Relaxed structures from a DFT study of N on O's site in amorphous InGaZnO4 (cooled at 270 K/ps)

They can include metastable forms and reference structures, such as a clean host or a free molecule. Learned potentials proposed many of the starting structures, and made any amorphous part.

A periodic cell (Ga24In24NO95Zn24, charge +1), relaxed in r2SCAN:
168
Lattice="12.9558 0 0 0 12.9558 0 0 0 12.9558" pbc="T T T"
O 4.525 4.424 0.122
O 9.447 6.819 0.326
Ga 10.18 5.144 0.399
Zn 4.563 11.74 0.513
O 10.591 1.389 0.64
Zn 4.459 2.098 0.659
Zn 7.573 3.453 0.729
Ga 1.853 10.847 0.757
Ga 5.275 5.982 0.897
O 5.915 10.357 1.138
O 7.851 12.732 1.093
O 2.533 1.542 1.228
Zn 12.301 0.137 1.259
O 9.334 3.807 1.323
O 11.735 4.613 1.252
O 3.817 7.114 1.273
O 9.7 9.711 1.378
O 1.789 4.26 1.484
In 0.464 5.836 1.473
O 12.239 7.725 1.478
O 0.417 11.445 1.635
O 4.859 0.267 1.719
O 6.175 2.529 1.779
Ga 10.915 2.879 1.852
Zn 9.719 7.846 1.857
In 11.725 10.234 1.937
O 3.223 10.422 1.922
O 12.588 1.91 2.083
Ga 1.302 2.619 2.136
Zn 8.977 11.417 2.09
Ga 6.579 0.696 2.179
O 6.306 5.328 2.286
O 10.778 12.112 2.426
Zn 3.563 8.482 2.528
Zn 3.309 0.799 2.976
Ga 5.986 10.201 2.99
Ga 5.984 3.712 3.22
O 7.717 10.673 3.372
O 0.887 6.391 3.473
O 10.133 7.125 3.502
O 10.375 2.413 3.586
O 5.341 8.502 3.619
Zn 10.848 0.558 3.676
Ga 3.077 10.961 3.728
Zn 6.045 6.608 3.798
In 12.163 7.515 3.79
O 12.309 9.569 3.793
O 7.187 0.549 3.892
O 1.793 2.223 3.886
O 4.901 11.33 4.004
O 2.164 12.459 4.016
O 4.45 4.183 4.144
O 4.486 1.653 4.333
O 7.407 3.349 4.322
O 2.823 9.229 4.273
N 4.425 5.656 4.482
Zn 2.479 6.023 4.451
Ga 8.173 1.735 5.026
Ga 3.163 2.881 5.045
O 7.486 6.583 5.04
Ga 8.297 11.268 4.988
O 9.39 12.852 5.14
Zn 11.19 3.061 5.199
In 5.474 0.045 5.281
In 9.241 7.696 5.305
Ga 4.222 8.603 5.291
In 1.12 0.646 5.404
O 11.981 0.905 5.406
O 9.329 9.836 5.506
O 2.264 4.444 5.615
In 8.22 4.68 5.666
Zn 12.328 9.695 5.67
O 11.461 7.795 5.865
O 9.408 2.765 6.094
O 3.203 7.313 6.178
O 12.117 4.3 6.303
O 7.014 11.609 6.255
O 2.537 1.724 6.429
Zn 4.503 5.748 6.44
O 9.779 5.847 6.404
O 5.45 9.315 6.416
Ga 10.792 12.828 6.402
O 6.899 1.406 6.471
O 11.417 11.161 6.786
Ga 0.949 4.504 6.86
Ga 11.593 6.169 6.863
O 0.847 9.53 6.903
O 4.29 12.341 6.876
O 0.471 6.288 7.256
O 8.428 8.148 7.441
Ga 6.604 8.347 7.53
In 9.758 9.878 7.543
O 0.939 12.621 7.508
O 7.418 4.568 7.559
O 4.831 4.318 7.67
In 1.808 7.897 7.659
In 7.725 12.783 7.763
O 9.8 0.523 7.874
Zn 10.325 2.51 7.913
O 5.51 6.915 7.918
In 6.219 2.648 8.026
In 4.777 10.678 7.983
In 2.993 0.547 8.124
Zn 8.838 6.117 8.187
O 1.712 3.705 8.295
In 0.022 10.691 8.37
O 12.124 2.133 8.687
O 3.344 9.306 8.732
O 10.758 6.442 8.765
O 11.313 9.361 8.768
Ga 0.045 0.568 8.882
Ga 6.266 5.376 8.866
O 8.728 11.141 8.929
O 4.355 1.967 8.966
O 6.252 9.445 9.024
O 9.686 3.837 9.117
In 3.532 3.999 9.248
O 6.974 0.895 9.316
O 2.234 6.976 9.515
O 3.991 12.011 9.564
O 11.899 12.203 9.633
O 7.642 6.388 9.697
In 4.308 7.638 9.678
O 1.601 1.025 9.829
O 6.527 3.626 9.888
Ga 10.9 4.947 9.934
Ga 10.986 7.966 9.855
In 9.892 12.678 9.931
In 0.687 3.085 9.991
O 12.668 4.888 10.131
Zn 7.871 9.658 10.062
O 4.809 5.63 10.152
O 0.973 10.518 10.205
In 5.211 0.648 10.513
Ga 1.036 6.101 10.627
In 2.963 10.474 10.669
In 8.463 3.298 10.794
O 12.477 7.446 10.763
O 9.415 8.394 10.773
O 2.252 4.464 10.853
O 10.071 1.538 10.973
Zn 12.636 11.347 11.388
Zn 5.611 4.384 11.487
O 9.982 4.874 11.514
O 4.187 8.829 11.474
In 8.07 6.639 11.71
O 3.949 1.726 11.803
O 9.054 12.108 11.834
O 5.761 12.165 11.913
Zn 11.792 1.675 11.972
O 0.514 2.578 11.993
O 7.589 9.829 11.996
In 1.943 0.936 12.096
O 7.394 4.684 12.2
O 12.925 0.018 12.326
O 7.701 1.989 12.284
Zn 9.671 9.628 12.347
O 2.81 11.843 12.436
O 1.369 6.516 12.501
In 12.837 8.353 12.531
O 11.621 10.069 12.476
Ga 7.337 11.587 12.544
Ga 9.104 0.887 12.64
Zn 2.587 4.365 12.71
Zn 2.942 7.801 12.662
Zn 5.861 8.986 12.695
O 1.695 9.307 12.733
O 6.276 7.134 12.773

A periodic cell (Ga24In24NO95Zn24, charge +1), relaxed in HSE06:
168
Lattice="12.9558 0 0 0 12.9558 0 0 0 12.9558" pbc="T T T"
O 4.527 4.462 0.111
O 9.439 6.806 0.323
Ga 10.18 5.137 0.389
Zn 4.575 11.734 0.523
O 10.617 1.397 0.62
Zn 4.461 2.047 0.662
Zn 7.585 3.447 0.721
Ga 1.848 10.842 0.762
Ga 5.278 6.005 0.893
O 7.841 12.729 1.087
O 2.541 1.528 1.224
O 11.736 4.609 1.231
O 5.85 10.315 1.177
Zn 12.314 0.14 1.254
O 9.347 3.8 1.313
O 3.835 7.144 1.273
O 9.715 9.707 1.392
O 1.781 4.254 1.469
In 0.459 5.819 1.469
O 12.241 7.685 1.471
O 0.402 11.435 1.623
O 4.87 0.265 1.733
O 6.182 2.532 1.782
Ga 10.936 2.881 1.837
Zn 9.716 7.834 1.853
In 11.712 10.257 1.96
O 3.184 10.425 1.954
O 12.607 1.916 2.056
Ga 1.319 2.612 2.124
Zn 8.963 11.415 2.082
Ga 6.588 0.699 2.185
O 6.295 5.346 2.286
O 10.767 12.121 2.42
Zn 3.581 8.509 2.534
Zn 3.3 0.787 2.993
Ga 5.975 10.2 3.016
Ga 5.99 3.733 3.21
O 7.705 10.686 3.382
O 0.878 6.382 3.46
O 10.14 7.14 3.506
O 10.408 2.424 3.566
Zn 10.823 0.56 3.685
O 5.336 8.502 3.655
Zn 6.04 6.606 3.816
In 12.165 7.51 3.77
O 12.307 9.556 3.787
Ga 3.066 10.955 3.754
O 7.184 0.572 3.902
O 1.801 2.206 3.873
O 4.889 11.332 4.021
O 2.147 12.446 4.035
O 4.463 4.178 4.157
O 7.399 3.374 4.332
O 2.827 9.23 4.302
O 4.472 1.627 4.363
Zn 2.474 5.993 4.442
N 4.424 5.623 4.489
Ga 8.137 1.761 5.043
Ga 3.154 2.861 5.042
O 7.508 6.579 5.029
Ga 8.302 11.26 4.995
O 9.399 12.83 5.136
Zn 11.182 3.071 5.186
In 5.475 0.037 5.294
In 9.25 7.689 5.304
Ga 4.22 8.602 5.312
In 1.111 0.634 5.406
O 11.985 0.88 5.409
O 9.311 9.818 5.526
O 2.246 4.419 5.6
In 8.215 4.691 5.682
Zn 12.323 9.675 5.673
O 11.468 7.778 5.845
O 9.403 2.767 6.08
O 3.21 7.306 6.194
O 12.113 4.304 6.298
O 7.027 11.633 6.255
O 2.51 1.715 6.429
Zn 4.5 5.745 6.447
O 9.777 5.854 6.408
O 5.437 9.321 6.439
Ga 10.791 12.81 6.396
O 6.891 1.42 6.487
Ga 0.942 4.503 6.85
O 11.409 11.146 6.792
Ga 11.593 6.166 6.856
O 0.832 9.509 6.924
O 4.309 12.345 6.9
O 0.468 6.284 7.246
O 8.419 8.154 7.453
O 0.942 12.601 7.504
O 7.411 4.578 7.56
Ga 6.598 8.371 7.557
In 9.754 9.873 7.552
O 4.834 4.322 7.683
In 1.801 7.883 7.65
In 7.727 12.793 7.764
O 9.799 0.522 7.862
Zn 10.334 2.507 7.916
O 5.513 6.937 7.949
In 6.204 2.65 8.04
In 4.764 10.676 7.998
In 2.992 0.547 8.112
Zn 8.834 6.149 8.189
O 1.712 3.723 8.288
In 0.017 10.68 8.373
O 12.145 2.121 8.676
O 3.351 9.297 8.737
O 10.758 6.445 8.774
O 11.303 9.355 8.772
Ga 0.065 0.559 8.873
Ga 6.264 5.382 8.868
O 8.751 11.161 8.92
O 4.338 1.973 8.962
O 6.276 9.505 9.015
O 9.696 3.827 9.126
In 3.526 3.997 9.238
O 6.925 0.878 9.294
O 2.205 6.987 9.513
O 3.974 12.003 9.568
O 11.915 12.2 9.624
O 7.646 6.371 9.714
In 4.268 7.62 9.681
O 1.615 1.026 9.808
O 6.53 3.63 9.883
Ga 10.902 4.951 9.932
Ga 10.98 7.967 9.867
In 9.924 12.687 9.906
In 0.695 3.086 9.969
O 12.666 4.877 10.136
O 4.795 5.628 10.138
Zn 7.879 9.694 10.075
O 0.98 10.515 10.195
In 5.181 0.631 10.494
Ga 1.026 6.096 10.632
In 2.958 10.467 10.666
In 8.458 3.337 10.785
O 2.254 4.467 10.835
O 12.453 7.434 10.793
O 9.407 8.402 10.78
O 10.112 1.535 10.944
Zn 12.645 11.333 11.39
Zn 5.614 4.41 11.482
O 9.982 4.877 11.508
O 4.173 8.823 11.46
In 8.067 6.636 11.715
O 3.951 1.703 11.801
O 9.064 12.152 11.8
O 5.761 12.189 11.915
Zn 11.827 1.66 11.959
O 0.546 2.559 11.955
O 7.597 9.884 12.012
In 1.955 0.928 12.084
O 7.396 4.689 12.198
O 0.001 0.007 12.32
O 7.747 2.01 12.261
Zn 9.675 9.619 12.361
O 2.815 11.821 12.441
O 1.371 6.504 12.5
In 12.829 8.345 12.548
O 11.622 10.057 12.476
Ga 7.362 11.656 12.496
Ga 9.155 0.922 12.591
Zn 2.599 4.386 12.699
Zn 2.931 7.808 12.67
Zn 5.871 8.999 12.697
O 6.289 7.146 12.766
O 1.674 9.3 12.75

A periodic cell (Ga24In24NO95Zn24, net moment 1 μB), relaxed in r2SCAN:
168
Lattice="12.9558 0 0 0 12.9558 0 0 0 12.9558" pbc="T T T"
O 4.528 4.417 0.155
O 9.452 6.813 0.336
Ga 10.137 5.12 0.399
Zn 4.597 11.927 0.366
O 10.566 1.403 0.626
Zn 4.443 2.176 0.688
Zn 7.562 3.451 0.747
Ga 1.944 10.798 0.842
Ga 5.204 6.016 0.961
O 6.004 10.598 0.963
O 7.893 12.812 1.095
O 11.707 4.599 1.224
Zn 12.322 0.119 1.263
O 2.539 1.489 1.262
O 3.662 7 1.341
O 9.306 3.817 1.377
In 0.433 5.798 1.422
O 9.764 9.723 1.394
O 1.767 4.21 1.477
O 12.229 7.78 1.49
O 0.456 11.423 1.614
O 4.909 0.327 1.686
O 6.169 2.606 1.814
Ga 10.905 2.867 1.842
Zn 9.922 7.837 1.834
O 12.58 1.908 2.036
In 11.786 10.211 1.984
O 3.247 10.299 2.024
Zn 9.063 11.481 2.047
Ga 6.614 0.783 2.178
Ga 1.309 2.57 2.155
O 10.861 12.121 2.425
O 6.114 5.445 2.461
Zn 3.7 8.366 2.687
Ga 6.08 10.297 2.82
Zn 3.348 0.669 2.96
O 5.656 8.541 2.957
Ga 5.717 3.777 3.25
O 7.79 10.774 3.311
O 0.996 6.272 3.382
O 10.282 7.099 3.499
O 10.37 2.413 3.576
O 3.943 3.916 3.6
Zn 10.804 0.554 3.702
Zn 6.195 6.904 3.775
In 12.329 7.461 3.816
O 12.422 9.527 3.826
Ga 3.194 10.848 3.835
O 7.239 0.623 3.883
O 1.661 2.147 3.927
Zn 2.787 5.56 3.853
O 5.001 11.349 3.918
O 2.227 12.35 4.055
O 4.464 1.5 4.373
O 7.123 3.449 4.435
O 2.998 9.137 4.434
N 4.346 6.561 4.681
Ga 3.138 2.768 4.937
Ga 8.047 1.867 5.016
O 7.569 6.653 5.017
Ga 8.355 11.24 4.963
O 9.452 12.774 5.124
Zn 11.196 3.05 5.182
In 9.361 7.686 5.279
In 5.525 12.925 5.281
In 1.122 0.568 5.391
O 11.985 0.898 5.419
O 9.375 9.802 5.5
O 2.443 4.483 5.621
Ga 4.095 8.232 5.603
In 8.168 4.743 5.667
Zn 12.347 9.676 5.697
O 11.553 7.745 5.868
O 9.351 2.823 6.031
O 12.201 4.309 6.191
O 7.063 11.586 6.232
Zn 4.132 5.502 6.338
O 2.487 1.728 6.421
O 9.796 5.833 6.407
O 5.409 9.249 6.39
Ga 10.806 12.806 6.401
O 6.886 1.399 6.48
Ga 1.026 4.533 6.8
O 11.435 11.142 6.804
Ga 11.599 6.112 6.872
O 3.227 7.193 6.871
O 4.281 12.323 6.854
O 0.853 9.531 6.95
O 0.427 6.227 7.377
O 8.469 8.147 7.463
Ga 6.645 8.442 7.542
O 0.935 12.606 7.505
O 7.429 4.605 7.582
In 9.781 9.864 7.556
O 4.855 4.365 7.663
In 7.741 12.774 7.752
O 9.813 0.545 7.852
Zn 10.298 2.5 7.9
In 1.603 7.898 7.883
In 6.244 2.686 8.017
In 4.746 10.675 7.966
In 2.999 0.553 8.101
O 5.649 7.047 8.15
Zn 8.836 6.156 8.199
O 1.748 3.757 8.278
In 0.016 10.721 8.395
O 12.135 2.161 8.636
O 10.75 6.428 8.786
O 11.349 9.319 8.766
O 3.341 9.361 8.821
Ga 0.046 0.594 8.854
O 4.36 1.993 8.936
Ga 6.272 5.424 8.887
O 6.372 9.689 8.923
O 8.803 11.179 8.918
O 9.683 3.819 9.106
O 6.997 0.936 9.276
In 3.557 4 9.264
O 3.962 12.063 9.563
O 11.91 12.236 9.632
O 2.132 7.102 9.734
In 4.236 7.619 9.662
O 1.6 1.049 9.805
O 7.731 6.266 9.789
O 6.496 3.637 9.905
Ga 10.878 4.932 9.946
Ga 10.958 7.955 9.88
In 9.902 12.703 9.945
In 0.701 3.093 9.956
Zn 7.896 9.75 10.077
O 12.644 4.859 10.167
O 4.767 5.611 10.166
O 0.971 10.519 10.223
In 5.218 0.705 10.47
Ga 0.979 6.068 10.718
In 2.972 10.482 10.69
In 8.438 3.344 10.794
O 12.394 7.392 10.842
O 9.403 8.426 10.777
O 2.244 4.465 10.865
O 10.07 1.545 10.973
Zn 12.654 11.369 11.403
Zn 5.616 4.432 11.517
O 9.987 4.79 11.534
O 4.202 8.819 11.499
O 3.939 1.729 11.822
In 8.024 6.702 11.773
O 9.048 12.096 11.85
O 5.838 12.24 11.811
Zn 11.788 1.697 11.988
O 0.52 2.584 11.968
O 7.605 9.814 11.994
In 1.938 0.944 12.103
O 12.929 0.04 12.33
O 7.694 2.025 12.272
O 7.383 4.724 12.257
Zn 9.684 9.678 12.353
O 11.629 10.089 12.449
O 1.328 6.516 12.55
In 12.856 8.394 12.531
O 2.823 11.838 12.475
Ga 9.076 0.891 12.633
Ga 7.309 11.565 12.608
Zn 2.594 4.332 12.719
Zn 2.952 7.814 12.715
Zn 5.85 9.024 12.714
O 1.724 9.323 12.722
O 6.213 7.156 12.829

A periodic cell (Ga24In24NO95Zn24, net moment 1 μB), relaxed in HSE06:
168
Lattice="12.9558 0 0 0 12.9558 0 0 0 12.9558" pbc="T T T"
O 4.523 4.442 0.153
O 9.437 6.794 0.341
Ga 10.129 5.108 0.397
Zn 4.601 11.946 0.364
O 10.579 1.405 0.607
Zn 4.444 2.156 0.687
Zn 7.576 3.445 0.741
Ga 1.945 10.787 0.842
Ga 5.203 6.035 0.952
O 6.003 10.61 0.963
O 7.892 12.826 1.091
O 11.704 4.593 1.206
Zn 12.339 0.115 1.26
O 2.548 1.486 1.253
O 3.677 7.028 1.334
O 9.315 3.808 1.381
In 0.417 5.783 1.412
O 9.79 9.733 1.399
O 1.759 4.211 1.472
O 12.216 7.753 1.481
O 0.453 11.403 1.61
O 4.921 0.336 1.695
O 6.174 2.618 1.817
Ga 10.923 2.859 1.826
Zn 9.932 7.839 1.815
O 12.6 1.911 2
In 11.782 10.23 2.013
O 3.24 10.302 2.032
Zn 9.07 11.499 2.046
Ga 1.321 2.565 2.142
Ga 6.623 0.796 2.184
O 10.871 12.133 2.419
O 6.095 5.469 2.458
Zn 3.719 8.377 2.697
Ga 6.087 10.319 2.816
Zn 3.344 0.668 2.97
O 5.666 8.57 2.982
Ga 5.708 3.806 3.235
O 7.795 10.794 3.313
O 0.958 6.256 3.368
O 10.273 7.116 3.496
O 10.414 2.417 3.558
O 3.943 3.907 3.617
Zn 10.794 0.553 3.721
Zn 2.747 5.532 3.849
Zn 6.244 6.933 3.753
In 12.312 7.452 3.797
O 12.417 9.508 3.826
Ga 3.203 10.849 3.837
O 7.246 0.661 3.89
O 1.673 2.122 3.909
O 5.004 11.361 3.917
O 2.222 12.336 4.064
O 4.457 1.481 4.394
O 3.017 9.147 4.449
O 7.089 3.503 4.45
N 4.309 6.555 4.673
Ga 3.13 2.749 4.935
Ga 7.979 1.927 5.027
O 7.581 6.662 5.026
Ga 8.364 11.223 4.971
O 9.493 12.711 5.114
Zn 11.171 3.068 5.174
In 9.371 7.677 5.279
In 5.525 12.919 5.289
In 1.124 0.552 5.389
O 12 0.864 5.428
O 9.348 9.771 5.531
O 2.418 4.459 5.616
Ga 4.11 8.236 5.605
In 8.153 4.765 5.697
Zn 12.359 9.647 5.705
O 11.559 7.722 5.851
O 9.323 2.838 6.008
O 12.185 4.307 6.2
O 7.077 11.621 6.224
Zn 4.1 5.474 6.33
O 2.472 1.711 6.417
O 9.789 5.846 6.418
O 5.413 9.243 6.406
Ga 10.82 12.773 6.399
O 6.863 1.422 6.492
Ga 1.009 4.521 6.799
O 11.439 11.11 6.814
Ga 11.594 6.108 6.872
O 3.235 7.19 6.854
O 4.294 12.321 6.867
O 0.849 9.502 6.975
O 0.423 6.216 7.369
O 8.463 8.154 7.502
O 0.944 12.585 7.503
O 7.417 4.619 7.596
Ga 6.644 8.463 7.573
In 9.785 9.852 7.571
O 4.851 4.372 7.673
In 7.75 12.793 7.744
O 9.82 0.536 7.836
Zn 10.311 2.479 7.927
In 1.612 7.866 7.864
In 6.221 2.69 8.032
In 4.74 10.675 7.971
In 3 0.551 8.091
Zn 8.83 6.189 8.216
O 5.658 7.081 8.216
O 1.745 3.762 8.274
In 0.02 10.702 8.4
O 12.156 2.143 8.634
Ga 0.066 0.578 8.848
O 10.749 6.424 8.801
O 11.345 9.309 8.778
O 3.36 9.36 8.831
O 4.342 1.999 8.934
Ga 6.264 5.431 8.898
O 6.39 9.749 8.907
O 8.822 11.194 8.905
O 9.69 3.8 9.123
O 6.953 0.925 9.248
In 3.548 4.001 9.257
O 3.956 12.063 9.559
O 11.925 12.225 9.62
O 2.113 7.103 9.725
In 4.209 7.612 9.679
O 1.613 1.048 9.787
O 7.737 6.229 9.819
In 0.705 3.089 9.942
O 6.487 3.638 9.906
Ga 10.952 7.952 9.897
In 9.928 12.685 9.934
Ga 10.878 4.927 9.951
Zn 7.9 9.785 10.082
O 12.642 4.848 10.166
O 4.748 5.606 10.161
O 0.99 10.523 10.212
In 5.199 0.692 10.452
Ga 0.969 6.063 10.718
In 2.978 10.488 10.677
In 8.421 3.39 10.789
O 9.396 8.429 10.787
O 2.241 4.466 10.851
O 12.378 7.38 10.866
O 10.105 1.509 10.95
Zn 12.672 11.358 11.4
Zn 5.612 4.451 11.517
O 9.987 4.782 11.534
O 4.185 8.824 11.497
O 3.943 1.703 11.819
In 8.018 6.704 11.785
O 9.045 12.104 11.838
O 5.841 12.268 11.814
O 0.54 2.562 11.935
Zn 11.811 1.671 11.981
O 7.603 9.845 11.995
In 1.949 0.941 12.091
O 0.009 0.025 12.33
O 7.739 2.048 12.25
O 7.376 4.732 12.265
Zn 9.684 9.701 12.352
O 11.628 10.081 12.424
In 12.834 8.39 12.544
O 2.827 11.817 12.474
Ga 9.106 0.902 12.594
O 1.325 6.497 12.55
Ga 7.307 11.593 12.607
Zn 2.595 4.362 12.713
Zn 2.929 7.822 12.721
Zn 5.85 9.042 12.701
O 1.69 9.31 12.744
O 6.22 7.173 12.825

A periodic cell (Ga24In24NO95Zn24, charge -1), relaxed in r2SCAN:
168
Lattice="12.9558 0 0 0 12.9558 0 0 0 12.9558" pbc="T T T"
O 4.549 4.414 0.136
O 9.458 6.821 0.324
Ga 10.14 5.129 0.396
Zn 4.537 11.825 0.49
O 10.555 1.409 0.62
Zn 4.455 2.128 0.675
Zn 7.544 3.493 0.752
Ga 1.913 10.862 0.825
Ga 5.26 6.006 0.936
O 6.077 10.593 0.967
O 7.894 12.833 1.089
O 2.528 1.46 1.247
O 11.708 4.607 1.228
Zn 12.289 0.126 1.251
O 3.713 6.975 1.335
O 9.306 3.824 1.369
In 0.445 5.789 1.429
O 9.751 9.723 1.381
O 1.772 4.193 1.464
O 12.224 7.806 1.505
O 0.417 11.435 1.616
O 4.908 0.334 1.69
O 6.177 2.589 1.804
Ga 10.901 2.871 1.837
Zn 9.892 7.84 1.835
O 3.344 10.58 1.903
O 12.575 1.913 2.028
In 11.768 10.202 1.986
Zn 9.052 11.49 2.024
Ga 1.313 2.552 2.139
Ga 6.614 0.779 2.18
O 6.218 5.38 2.375
O 10.847 12.12 2.42
Ga 6.13 10.237 2.818
O 5.778 8.482 2.856
Zn 3.338 0.638 2.957
Zn 3.863 7.99 2.967
Ga 5.733 3.782 3.224
O 7.829 10.766 3.314
O 0.979 6.25 3.394
O 10.284 7.102 3.491
O 10.371 2.406 3.568
O 3.965 3.909 3.613
Zn 10.803 0.547 3.703
Zn 6.157 6.801 3.814
In 12.329 7.468 3.804
O 12.409 9.537 3.834
Ga 3.252 10.812 3.757
O 7.249 0.61 3.883
O 1.682 2.11 3.904
Zn 2.791 5.55 3.889
O 5.06 11.297 3.92
O 2.262 12.303 4.073
O 4.462 1.469 4.374
O 7.123 3.434 4.432
O 3.02 9.125 4.396
N 4.344 6.626 4.614
Ga 3.148 2.749 4.927
Ga 8.039 1.858 5.021
O 7.603 6.63 5.009
Ga 8.383 11.235 4.962
O 9.468 12.773 5.125
Zn 11.198 3.032 5.173
In 9.363 7.682 5.273
In 5.537 12.893 5.261
In 1.142 0.529 5.377
O 12 0.883 5.415
O 9.41 9.799 5.501
O 2.419 4.454 5.611
In 8.172 4.731 5.661
Ga 4.022 8.169 5.685
Zn 12.334 9.675 5.703
O 11.556 7.734 5.864
O 9.355 2.813 6.024
O 12.191 4.287 6.187
O 7.086 11.569 6.227
Zn 4.105 5.534 6.283
O 2.471 1.724 6.414
O 9.799 5.824 6.418
O 5.352 9.245 6.404
Ga 10.811 12.811 6.41
O 6.887 1.384 6.484
Ga 1.015 4.503 6.793
O 11.442 11.147 6.819
Ga 11.594 6.099 6.866
O 4.302 12.35 6.855
O 0.841 9.52 6.955
O 3.247 7.2 7.081
O 0.416 6.198 7.369
O 8.471 8.16 7.456
Ga 6.646 8.492 7.525
O 0.943 12.598 7.507
O 4.845 4.395 7.629
O 7.423 4.58 7.569
In 9.796 9.858 7.563
O 9.805 0.552 7.85
In 7.724 12.757 7.764
Zn 10.294 2.505 7.894
In 1.536 7.881 7.92
In 6.224 2.687 8.001
In 4.724 10.692 7.96
In 3.004 0.569 8.097
Zn 8.84 6.167 8.185
O 5.715 7.093 8.205
O 1.744 3.747 8.276
In 0.027 10.724 8.405
O 12.135 2.166 8.624
Ga 0.047 0.6 8.842
O 10.756 6.435 8.787
O 11.365 9.308 8.775
O 4.353 2.012 8.931
Ga 6.274 5.428 8.867
O 3.331 9.411 8.852
O 6.408 9.78 8.87
O 8.834 11.186 8.917
O 9.689 3.822 9.101
In 3.555 4.021 9.241
O 6.971 0.921 9.28
In 4.177 7.615 9.606
O 3.95 12.095 9.555
O 11.911 12.245 9.624
O 1.593 1.059 9.798
O 7.773 6.19 9.786
O 2.067 7.163 9.798
O 6.482 3.635 9.89
Ga 10.879 4.939 9.944
Ga 10.952 7.954 9.895
In 9.904 12.722 9.945
In 0.703 3.098 9.958
O 4.754 5.618 10.138
Zn 7.89 9.784 10.067
O 12.646 4.863 10.161
O 0.961 10.504 10.239
In 5.199 0.705 10.489
In 2.977 10.502 10.699
In 8.427 3.375 10.784
Ga 0.967 6.065 10.764
O 9.381 8.423 10.763
O 2.24 4.482 10.865
O 12.342 7.36 10.898
O 10.066 1.562 10.967
Zn 12.644 11.373 11.4
Zn 5.61 4.43 11.492
O 10.001 4.781 11.536
O 4.198 8.828 11.497
O 3.919 1.78 11.801
In 8.03 6.716 11.752
O 9.014 12.125 11.833
O 5.763 12.25 11.871
Zn 11.776 1.707 11.979
O 0.51 2.588 11.965
O 7.603 9.836 11.969
In 1.93 0.948 12.089
O 7.381 4.739 12.24
O 12.904 0.047 12.322
O 7.685 2.055 12.263
Zn 9.664 9.681 12.343
O 11.61 10.086 12.427
O 2.781 11.872 12.42
In 12.863 8.405 12.544
Ga 9.055 0.912 12.627
O 1.325 6.535 12.582
Ga 7.272 11.582 12.606
Zn 2.629 4.328 12.717
Zn 5.849 9.027 12.723
O 6.225 7.163 12.781
Zn 2.984 7.864 12.778
O 1.718 9.335 12.777
